Relaxed crystal structures

BaMn2GeAs (I4mm), relaxed in r2SCAN:
{"group": "I4mm", "cell": {"a": 4.292, "c": 12.371}, "sites": [["Ba", "2a", 0, 0, 0], ["Mn", "4b", 0, 0.5, 0.2516], ["Ge", "2a", 0, 0, 0.3592], ["As", "2a", 0, 0, 0.6404]]}

MnTlSb (P4/nmm), relaxed in r2SCAN:
{"group": "P4/nmm", "origin": 2, "cell": {"a": 4.446, "c": 8.556}, "sites": [["Mn", "2a", 0.75, 0.25, 0], ["Sb", "2c", 0.25, 0.25, 0.1922], ["Tl", "2c", 0.25, 0.25, 0.6462]]}

Mn2TlPb2As2 (I4mm), relaxed in r2SCAN:
{"group": "I4mm", "cell": {"a": 4.274, "c": 18.679}, "sites": [["Pb", "2a", 0, 0, 0], ["Mn", "4b", 0, 0.5, 0.2375], ["As", "2a", 0, 0, 0.1616], ["As", "2a", 0, 0, 0.8131], ["Tl", "2a", 0, 0, 0.3893], ["Pb", "2a", 0, 0, 0.5847]]}

LiMn2As2 (Immm), relaxed in r2SCAN:
{"group": "Immm", "cell": {"a": 4.307, "b": 4.162, "c": 11.901}, "sites": [["Li", "2b", 0, 0.5, 0.5], ["Mn", "4j", 0.5, 0, 0.2557], ["As", "4i", 0, 0, 0.3613]]}

AcMnAs2 (P4/nmm), relaxed in r2SCAN:
{"group": "P4/nmm", "origin": 2, "cell": {"a": 4.18, "c": 10.926}, "sites": [["Mn", "2a", 0.75, 0.25, 0], ["As", "2b", 0.75, 0.25, 0.5], ["As", "2c", 0.25, 0.25, 0.139], ["Ac", "2c", 0.25, 0.25, 0.7182]]}

NaMn2As2 (P-3m1), relaxed in r2SCAN:
{"group": "P-3m1", "cell": {"a": 4.08, "c": 7.397}, "sites": [["Na", "1a", 0, 0, 0], ["Mn", "2d", "1/3", "2/3", 0.6164], ["As", "2d", "1/3", "2/3", 0.2718]]}

NaMn2As2 (P4mm), relaxed in r2SCAN:
{"group": "P4mm", "cell": {"a": 4.066, "c": 7.122}, "sites": [["Mn", "2c", 0.5, 0, 0], ["As", "1a", 0, 0, 0.2098], ["As", "1b", 0.5, 0.5, 0.7995], ["Na", "1b", 0.5, 0.5, 0.3936]]}
